Relaxed structures from a DFT study of the gas-phase reaction CoCp(CO) + SiF(OH)(OSiH3)2 → CoH(OSiF(OSiH3)2)Cp(CO); second reactant: a molecular model of a silanol beside a fluoride, surface modeled: silica

They can include metastable forms and fragments. Learned potentials proposed many of the starting structures.

A free molecule (6 C, 1 Co, 1 F, 12 H, 4 O and 3 Si atoms, singlet), relaxed in ωB97X-D3(BJ):
27
pbc="F F F"
Co 1.046 0.15 -0.784
C 2.557 -1.095 -0.109
H 2.556 -2.173 -0.26
C 3.07 -0.121 -1.013
H 3.565 -0.329 -1.961
C 2.876 1.184 -0.425
H 3.162 2.135 -0.872
C 2.192 1.006 0.788
H 1.806 1.792 1.436
C 1.964 -0.401 0.981
H 1.44 -0.85 1.824
C 0.584 0.668 -2.431
O 0.245 0.961 -3.471
H 0.418 -1.08 -1.194
O -0.624 0.79 -0.188
Si -1.29 0.364 1.186
F -0.503 0.964 2.452
O -2.81 0.937 1.267
Si -3.665 1.822 0.178
H -5.01 2.065 0.758
H -3.816 1.084 -1.102
H -3.006 3.127 -0.086
O -1.301 -1.243 1.474
Si -1.356 -2.612 0.586
H -2.259 -3.582 1.253
H 0.004 -3.213 0.503
H -1.849 -2.349 -0.791

The reactants' complex (6 C, 1 Co, 1 F, 12 H, 4 O and 3 Si atoms, triplet), relaxed in ωB97X-D3(BJ):
27
pbc="F F F"
Co -0.217 -0.236 -1.509
C 0.651 -2.147 -0.755
H 0.055 -3.045 -0.589
C 1.373 -1.833 -1.933
H 1.405 -2.435 -2.841
C 2.042 -0.591 -1.727
H 2.679 -0.078 -2.447
C 1.731 -0.138 -0.419
H 2.109 0.77 0.051
C 0.867 -1.097 0.194
H 0.52 -1.093 1.228
C -0.68 0.206 -3.234
O -0.839 0.399 -4.349
O -0.771 1.935 -0.597
H -0.014 2.461 -0.873
Si -1.121 1.833 1
F -1.989 3.093 1.417
O 0.21 1.845 1.897
Si 0.935 1.14 3.199
H 2.333 0.817 2.832
H 0.913 2.094 4.333
H 0.202 -0.097 3.567
O -2.02 0.514 1.2
Si -2.463 -0.793 0.305
H -3.945 -0.833 0.274
H -1.938 -2.035 0.905
H -2.027 -0.657 -1.129
